Relaxed structures from a DFT study of Ti at the coincidence interface of Ru(0001) with Ta-terminated WC-type TaN(0001)

They can include metastable forms and reference structures, such as a clean host or a free molecule. Learned potentials proposed many of the starting structures, and made any amorphous part.

A slab (N39Ru95Ta52Ti), relaxed in r2SCAN with the first 42 atoms held:
187
Lattice="10.8172 0 0 -5.4086 9.368 0 0 0 34.49" pbc="T T F"
N 2.883 0.714 13.628
N 8.751 2.142 13.628
N 0.848 2.871 13.631
N 4.58 6.51 13.628
N -3.352 7.194 13.631
N 2.492 8.67 13.631
N 5.404 9.367 13.605
N 5.805 1.44 13.663
N 3.747 3.616 13.663
N 6.661 4.31 13.663
N -1.231 5.018 13.668
N 1.672 5.795 13.668
N -0.453 7.921 13.668
Ta 4.495 0.215 15.116
Ta 7.492 1 15.118
Ta -0.374 1.65 15.082
Ta 2.523 2.375 15.118
Ta 5.404 3.122 15.115
Ta 8.376 3.787 15.116
Ta 0.52 4.523 15.118
Ta 3.342 5.363 15.116
Ta 6.198 5.991 15.118
Ta -1.757 6.651 15.118
Ta 1.225 7.56 15.118
Ta 4.16 8.221 15.082
Ta -3.798 8.863 15.082
Ru 4.09 2.314 17.349
Ru 6.762 2.387 17.349
Ru 5.362 4.665 17.349
Ru 2.726 0.024 17.378
Ru 1.235 2.34 17.374
Ru 9.427 2.351 17.378
Ru 2.607 4.584 17.386
Ru -2.748 4.813 17.386
Ru 4.06 6.991 17.378
Ru -4.005 7.124 17.374
Ru 0.128 9.337 17.386
Ru 2.757 9.27 17.374
Ru 5.404 9.367 17.368
Ru -0.106 4.707 17.526
Ru 1.378 6.925 17.526
Ru -1.285 7.102 17.526
Ta 4.573 0.239 6.505
Ta 7.483 0.96 6.504
Ta -0.42 1.682 6.5
Ta 2.493 2.402 6.504
Ta 5.405 3.122 6.507
Ta 8.317 3.843 6.505
Ta 0.412 4.564 6.506
Ta 3.324 5.283 6.505
Ta 6.237 6.003 6.504
Ta -1.667 6.724 6.506
Ta 1.243 7.445 6.506
Ta 4.156 8.165 6.5
Ta -3.747 8.886 6.5
N 10.813 -0.001 7.963
N 2.909 0.721 7.968
N 5.819 1.441 7.972
N 8.732 2.162 7.968
N 0.829 2.884 7.968
N 3.741 3.603 7.972
N 6.653 4.322 7.972
N -1.252 5.043 7.972
N 1.66 5.765 7.972
N 4.573 6.484 7.968
N -3.331 7.203 7.968
N -0.421 7.926 7.972
N 2.49 8.647 7.968
Ta 4.571 0.239 9.365
Ta 7.483 0.96 9.362
Ta -0.419 1.681 9.356
Ta 2.493 2.403 9.362
Ta 5.404 3.122 9.367
Ta 8.318 3.841 9.365
Ta 0.413 4.564 9.366
Ta 3.325 5.285 9.365
Ta 6.238 6.003 9.362
Ta -1.668 6.723 9.366
Ta 1.242 7.446 9.366
Ta 4.156 8.167 9.356
Ta -3.748 8.886 9.356
N 10.813 -0.001 10.786
N 2.908 0.721 10.797
N 5.817 1.44 10.806
N 8.732 2.16 10.797
N 0.832 2.886 10.798
N 3.742 3.606 10.806
N 6.655 4.32 10.806
N -1.249 5.042 10.807
N 1.66 5.768 10.807
N 4.574 6.484 10.797
N -3.33 7.2 10.798
N -0.423 7.924 10.807
N 2.486 8.648 10.798
Ta 4.564 0.237 12.241
Ta 7.479 0.96 12.236
Ta -0.416 1.681 12.221
Ta 2.495 2.406 12.236
Ta 5.404 3.122 12.245
Ta 8.323 3.837 12.241
Ta 0.42 4.567 12.245
Ta 3.326 5.293 12.241
Ta 6.24 6 12.236
Ta -1.669 6.717 12.245
Ta 1.237 7.451 12.246
Ta 4.154 8.169 12.221
Ta -3.75 8.883 12.221
Ru 1.351 0.781 19.508
Ru 4.096 0.778 19.53
Ru 6.779 0.8 19.543
Ru 9.458 0.782 19.502
Ru -0.031 3.122 19.546
Ru 2.71 3.09 19.539
Ru 5.4 3.121 19.518
Ru 8.092 3.162 19.523
Ru 4.027 5.431 19.535
Ru 6.728 5.477 19.533
Ru -2.699 7.827 19.546
Ru 2.713 7.787 19.55
Ru 5.403 7.803 19.503
Ru 1.34 5.421 19.596
Ru -1.392 5.491 19.599
Ru 0.037 7.821 19.595
Ru 2.7 0.009 21.635
Ru 5.422 0.013 21.648
Ru 8.12 0 21.644
Ru 1.34 2.329 21.634
Ru 6.761 2.344 21.636
Ru 9.451 2.339 21.641
Ru 2.708 4.667 21.646
Ru 5.399 4.685 21.635
Ru 4.061 7.018 21.644
Ru 6.752 7.033 21.641
Ru 5.405 9.366 21.624
Ru 4.058 2.336 21.669
Ru -0.018 4.678 21.676
Ru 8.092 4.687 21.651
Ru -1.355 7.037 21.677
Ru 1.361 7.017 21.678
Ru 1.355 0.783 23.799
Ru 4.057 0.771 23.786
Ru 6.752 0.787 23.808
Ru 9.465 0.782 23.802
Ru -0.004 3.118 23.803
Ru 2.693 3.124 23.786
Ru 5.414 3.127 23.775
Ru 8.108 3.125 23.805
Ru -1.36 5.465 23.815
Ru 1.352 5.46 23.808
Ru 4.05 5.453 23.806
Ru 6.753 5.467 23.808
Ru -2.712 7.811 23.803
Ru -0.001 7.812 23.808
Ru 2.704 7.807 23.806
Ru 5.405 7.809 23.802
Ru 0.001 0.002 25.938
Ru 8.107 0.001 25.937
Ru 1.331 2.333 25.95
Ru 8.107 4.682 25.95
Ru -4.056 7.025 25.95
Ru 4.055 7.02 25.938
Ti 4.053 2.343 26.005
Ru 6.772 2.334 25.952
Ru 9.46 2.344 25.951
Ru -0.003 4.682 25.953
Ru 2.702 4.7 25.952
Ru 5.408 4.7 25.951
Ru -1.357 7.027 25.953
Ru 1.347 7.023 25.955
Ru -2.723 9.358 25.951
Ru 0.011 9.359 25.952
Ru 1.34 0.774 27.986
Ru 4.057 0.773 28.005
Ru 6.766 0.775 27.988
Ru 9.464 0.774 27.988
Ru -0.011 3.116 27.992
Ru 2.694 3.128 28.004
Ru 5.413 3.126 28.005
Ru 8.116 3.115 27.995
Ru -1.357 5.465 27.995
Ru 1.354 5.471 27.992
Ru 4.055 5.472 27.988
Ru 6.76 5.473 27.995
Ru -2.714 7.804 27.992
Ru 0.009 7.804 27.992
Ru 2.709 7.809 27.986
Ru 5.403 7.808 27.987

A slab (N39Ru96Ta52Ti), relaxed in r2SCAN with the first 42 atoms held:
188
Lattice="10.8172 0 0 -5.4086 9.368 0 0 0 34.49" pbc="T T F"
N 2.883 0.714 13.628
N 8.751 2.142 13.628
N 0.848 2.871 13.631
N 4.58 6.51 13.628
N -3.352 7.194 13.631
N 2.492 8.67 13.631
N 5.404 9.367 13.605
N 5.805 1.44 13.663
N 3.747 3.616 13.663
N 6.661 4.31 13.663
N -1.231 5.018 13.668
N 1.672 5.795 13.668
N -0.453 7.921 13.668
Ta 4.495 0.215 15.116
Ta 7.492 1 15.118
Ta -0.374 1.65 15.082
Ta 2.523 2.375 15.118
Ta 5.404 3.122 15.115
Ta 8.376 3.787 15.116
Ta 0.52 4.523 15.118
Ta 3.342 5.363 15.116
Ta 6.198 5.991 15.118
Ta -1.757 6.651 15.118
Ta 1.225 7.56 15.118
Ta 4.16 8.221 15.082
Ta -3.798 8.863 15.082
Ru 4.09 2.314 17.349
Ru 6.762 2.387 17.349
Ru 5.362 4.665 17.349
Ru 2.726 0.024 17.378
Ru 1.235 2.34 17.374
Ru 9.427 2.351 17.378
Ru 2.607 4.584 17.386
Ru -2.748 4.813 17.386
Ru 4.06 6.991 17.378
Ru -4.005 7.124 17.374
Ru 0.128 9.337 17.386
Ru 2.757 9.27 17.374
Ru 5.404 9.367 17.368
Ru -0.106 4.707 17.526
Ru 1.378 6.925 17.526
Ru -1.285 7.102 17.526
Ti -0.007 6.241 4.491
Ta 4.571 0.248 6.481
Ta 7.481 0.966 6.499
Ta -0.413 1.685 6.494
Ta 2.499 2.401 6.499
Ta 5.405 3.122 6.501
Ta 8.31 3.837 6.481
Ta 0.422 4.534 6.54
Ta 3.333 5.281 6.481
Ta 6.233 5.998 6.499
Ta -1.699 6.731 6.54
Ta 1.264 7.469 6.54
Ta 4.15 8.17 6.495
Ta -3.748 8.879 6.495
N 10.813 -0.001 7.958
N 2.912 0.723 7.959
N 5.818 1.443 7.963
N 8.729 2.163 7.959
N 0.837 2.85 7.978
N 3.744 3.603 7.963
N 6.652 4.319 7.963
N -1.255 5.039 7.965
N 1.665 5.764 7.965
N 4.573 6.48 7.959
N -3.364 7.213 7.978
N -0.422 7.931 7.965
N 2.514 8.67 7.977
Ta 4.572 0.239 9.361
Ta 7.483 0.964 9.363
Ta -0.42 1.68 9.356
Ta 2.497 2.401 9.363
Ta 5.405 3.122 9.366
Ta 8.318 3.843 9.361
Ta 0.414 4.562 9.373
Ta 3.324 5.285 9.361
Ta 6.235 6.001 9.363
Ta -1.67 6.724 9.373
Ta 1.244 7.448 9.373
Ta 4.157 8.167 9.356
Ta -3.749 8.887 9.356
N 10.813 -0.001 10.784
N 2.91 0.722 10.795
N 5.816 1.44 10.805
N 8.731 2.162 10.795
N 0.833 2.884 10.799
N 3.742 3.607 10.805
N 6.655 4.319 10.805
N -1.25 5.041 10.807
N 1.661 5.768 10.807
N 4.573 6.483 10.795
N -3.333 7.2 10.799
N -0.424 7.925 10.807
N 2.488 8.649 10.799
Ta 4.564 0.237 12.24
Ta 7.479 0.961 12.236
Ta -0.416 1.681 12.221
Ta 2.495 2.406 12.236
Ta 5.404 3.122 12.245
Ta 8.323 3.836 12.24
Ta 0.42 4.567 12.246
Ta 3.327 5.292 12.24
Ta 6.239 5.999 12.236
Ta -1.669 6.717 12.246
Ta 1.237 7.451 12.246
Ta 4.154 8.169 12.221
Ta -3.75 8.883 12.221
Ru 1.35 0.782 19.501
Ru 4.094 0.776 19.525
Ru 6.781 0.801 19.535
Ru 9.457 0.782 19.501
Ru -0.029 3.121 19.549
Ru 2.704 3.091 19.536
Ru 5.403 3.123 19.513
Ru 8.091 3.162 19.525
Ru 4.025 5.43 19.525
Ru 6.726 5.476 19.535
Ru -2.699 7.829 19.548
Ru 2.713 7.787 19.548
Ru 5.403 7.803 19.501
Ru 1.341 5.42 19.598
Ru -1.393 5.492 19.597
Ru 0.036 7.823 19.597
Ru 2.703 0.01 21.641
Ru 8.118 0 21.64
Ru 10.813 -0.001 21.621
Ru 1.344 2.332 21.64
Ru 4.057 2.337 21.641
Ru 6.757 2.347 21.641
Ru 9.45 2.339 21.641
Ru 5.398 4.681 21.641
Ru 4.06 7.017 21.64
Ru 6.752 7.034 21.64
Ru 5.418 0.015 21.653
Ru -0.017 4.677 21.678
Ru 2.708 4.663 21.653
Ru 8.088 4.686 21.653
Ru -1.356 7.04 21.678
Ru 1.36 7.018 21.677
Ru 1.345 0.778 23.799
Ru 4.053 0.78 23.805
Ru 6.76 0.783 23.807
Ru 9.463 0.781 23.799
Ru -0.007 3.118 23.802
Ru 2.699 3.118 23.807
Ru 5.403 3.123 23.796
Ru 8.108 3.125 23.805
Ru -1.362 5.465 23.807
Ru 1.349 5.461 23.807
Ru 4.049 5.464 23.805
Ru 6.752 5.468 23.807
Ru -2.713 7.811 23.802
Ru -0.002 7.811 23.807
Ru 2.704 7.809 23.802
Ru 5.402 7.81 23.798
Ru 2.698 0.002 25.942
Ru 5.403 0.002 25.942
Ru 10.812 0 25.942
Ru 1.345 2.341 25.941
Ru 4.052 2.343 25.942
Ru 6.753 2.342 25.942
Ru 9.459 2.34 25.942
Ru -0.006 4.682 25.945
Ru 2.701 4.683 25.942
Ru 5.404 4.682 25.942
Ru 8.106 4.683 25.942
Ru -1.359 7.027 25.945
Ru 1.349 7.026 25.945
Ru 4.053 7.026 25.942
Ru 6.755 7.028 25.941
Ru 2.701 9.367 25.941
Ru 1.349 0.782 27.987
Ru 4.055 0.785 27.988
Ru 6.756 0.781 27.989
Ru 9.46 0.781 27.987
Ru -0.006 3.123 27.986
Ru 2.7 3.125 27.989
Ru 5.404 3.123 27.99
Ru 8.105 3.123 27.988
Ru -1.358 5.466 27.986
Ru 1.348 5.463 27.986
Ru 4.054 5.462 27.988
Ru 6.758 5.464 27.989
Ru -2.708 7.808 27.986
Ru -0.002 7.808 27.985
Ru 2.701 7.806 27.986
Ru 5.406 7.806 27.987

A slab (N39Ru96Ta52Ti, net moment 0.3 μB), relaxed in r2SCAN with the first 42 atoms held:
188
Lattice="10.8172 0 0 -5.4086 9.368 0 0 0 34.49" pbc="T T F"
N 2.883 0.714 13.628
N 8.751 2.142 13.628
N 0.848 2.871 13.631
N 4.58 6.51 13.628
N -3.352 7.194 13.631
N 2.492 8.67 13.631
N 5.404 9.367 13.605
N 5.805 1.44 13.663
N 3.747 3.616 13.663
N 6.661 4.31 13.663
N -1.231 5.018 13.668
N 1.672 5.795 13.668
N -0.453 7.921 13.668
Ta 4.495 0.215 15.116
Ta 7.492 1 15.118
Ta -0.374 1.65 15.082
Ta 2.523 2.375 15.118
Ta 5.404 3.122 15.115
Ta 8.376 3.787 15.116
Ta 0.52 4.523 15.118
Ta 3.342 5.363 15.116
Ta 6.198 5.991 15.118
Ta -1.757 6.651 15.118
Ta 1.225 7.56 15.118
Ta 4.16 8.221 15.082
Ta -3.798 8.863 15.082
Ru 4.09 2.314 17.349
Ru 6.762 2.387 17.349
Ru 5.362 4.665 17.349
Ru 2.726 0.024 17.378
Ru 1.235 2.34 17.374
Ru 9.427 2.351 17.378
Ru 2.607 4.584 17.386
Ru -2.748 4.813 17.386
Ru 4.06 6.991 17.378
Ru -4.005 7.124 17.374
Ru 0.128 9.337 17.386
Ru 2.757 9.27 17.374
Ru 5.404 9.367 17.368
Ru -0.106 4.707 17.526
Ru 1.378 6.925 17.526
Ru -1.285 7.102 17.526
Ti -0.004 6.247 4.458
Ta 4.573 0.245 6.484
Ta 7.485 0.966 6.499
Ta -0.415 1.685 6.496
Ta 2.498 2.398 6.499
Ta 5.405 3.122 6.5
Ta 8.311 3.84 6.484
Ta 0.419 4.539 6.532
Ta 3.329 5.28 6.484
Ta 6.231 6.001 6.499
Ta -1.693 6.731 6.533
Ta 1.262 7.464 6.533
Ta 4.151 8.168 6.496
Ta -3.747 8.881 6.496
N 10.813 -0.001 7.959
N 2.911 0.723 7.96
N 5.819 1.443 7.963
N 8.729 2.162 7.96
N 0.835 2.858 7.976
N 3.743 3.602 7.963
N 6.651 4.321 7.963
N -1.254 5.041 7.965
N 1.664 5.764 7.965
N 4.574 6.481 7.96
N -3.357 7.212 7.976
N -0.421 7.929 7.965
N 2.51 8.665 7.976
Ta 4.572 0.239 9.361
Ta 7.484 0.963 9.363
Ta -0.419 1.68 9.357
Ta 2.495 2.401 9.363
Ta 5.405 3.122 9.365
Ta 8.318 3.843 9.361
Ta 0.414 4.563 9.373
Ta 3.324 5.285 9.361
Ta 6.235 6.002 9.363
Ta -1.669 6.724 9.373
Ta 1.244 7.447 9.374
Ta 4.157 8.167 9.357
Ta -3.749 8.887 9.357
N 10.813 -0.001 10.785
N 2.91 0.721 10.796
N 5.816 1.44 10.805
N 8.731 2.162 10.796
N 0.832 2.885 10.799
N 3.742 3.606 10.805
N 6.655 4.319 10.805
N -1.25 5.041 10.807
N 1.661 5.768 10.807
N 4.573 6.483 10.796
N -3.332 7.2 10.799
N -0.424 7.926 10.807
N 2.488 8.649 10.799
Ta 4.564 0.237 12.24
Ta 7.479 0.961 12.236
Ta -0.416 1.681 12.221
Ta 2.495 2.406 12.236
Ta 5.404 3.122 12.244
Ta 8.323 3.836 12.24
Ta 0.42 4.567 12.246
Ta 3.327 5.292 12.24
Ta 6.239 5.999 12.236
Ta -1.669 6.717 12.246
Ta 1.237 7.451 12.246
Ta 4.154 8.169 12.221
Ta -3.75 8.883 12.221
Ru 1.348 0.782 19.501
Ru 4.093 0.776 19.524
Ru 6.779 0.801 19.535
Ru 9.456 0.782 19.501
Ru -0.031 3.121 19.548
Ru 2.703 3.091 19.535
Ru 5.402 3.123 19.513
Ru 8.089 3.162 19.525
Ru 4.024 5.43 19.525
Ru 6.725 5.476 19.535
Ru -2.7 7.829 19.548
Ru 2.711 7.787 19.548
Ru 5.402 7.803 19.501
Ru 1.339 5.42 19.598
Ru -1.395 5.492 19.597
Ru 0.034 7.823 19.597
Ru 2.701 0.01 21.641
Ru 8.115 0.001 21.64
Ru 10.81 -0.001 21.621
Ru 1.341 2.332 21.64
Ru 4.054 2.337 21.641
Ru 6.754 2.347 21.641
Ru 9.447 2.339 21.641
Ru 5.395 4.681 21.641
Ru 4.057 7.017 21.64
Ru 6.749 7.034 21.64
Ru 5.415 0.015 21.653
Ru -0.02 4.677 21.678
Ru 2.705 4.663 21.653
Ru 8.086 4.686 21.653
Ru -1.359 7.04 21.678
Ru 1.357 7.018 21.677
Ru 1.341 0.778 23.799
Ru 4.049 0.78 23.805
Ru 6.756 0.783 23.807
Ru 9.459 0.781 23.799
Ru -0.011 3.118 23.802
Ru 2.694 3.118 23.807
Ru 5.399 3.123 23.796
Ru 8.104 3.126 23.805
Ru -1.366 5.465 23.807
Ru 1.345 5.461 23.807
Ru 4.045 5.464 23.805
Ru 6.748 5.468 23.807
Ru -2.718 7.811 23.802
Ru -0.007 7.811 23.807
Ru 2.7 7.809 23.803
Ru 5.398 7.81 23.798
Ru 2.693 0.002 25.943
Ru 5.398 0.002 25.943
Ru 10.807 0 25.943
Ru 1.34 2.341 25.941
Ru 4.047 2.343 25.942
Ru 6.748 2.342 25.942
Ru 9.453 2.34 25.942
Ru -0.011 4.682 25.946
Ru 2.696 4.683 25.943
Ru 5.399 4.682 25.942
Ru 8.101 4.683 25.943
Ru -1.364 7.027 25.945
Ru 1.344 7.026 25.946
Ru 4.048 7.026 25.943
Ru 6.75 7.029 25.941
Ru 2.696 9.367 25.941
Ru 1.343 0.782 27.987
Ru 4.049 0.785 27.988
Ru 6.75 0.781 27.989
Ru 9.455 0.781 27.987
Ru -0.012 3.123 27.986
Ru 2.694 3.125 27.989
Ru 5.398 3.123 27.99
Ru 8.099 3.123 27.988
Ru -1.364 5.466 27.986
Ru 1.343 5.463 27.986
Ru 4.049 5.462 27.988
Ru 6.753 5.464 27.99
Ru -2.713 7.808 27.986
Ru -0.007 7.808 27.986
Ru 2.695 7.806 27.986
Ru 5.4 7.806 27.987
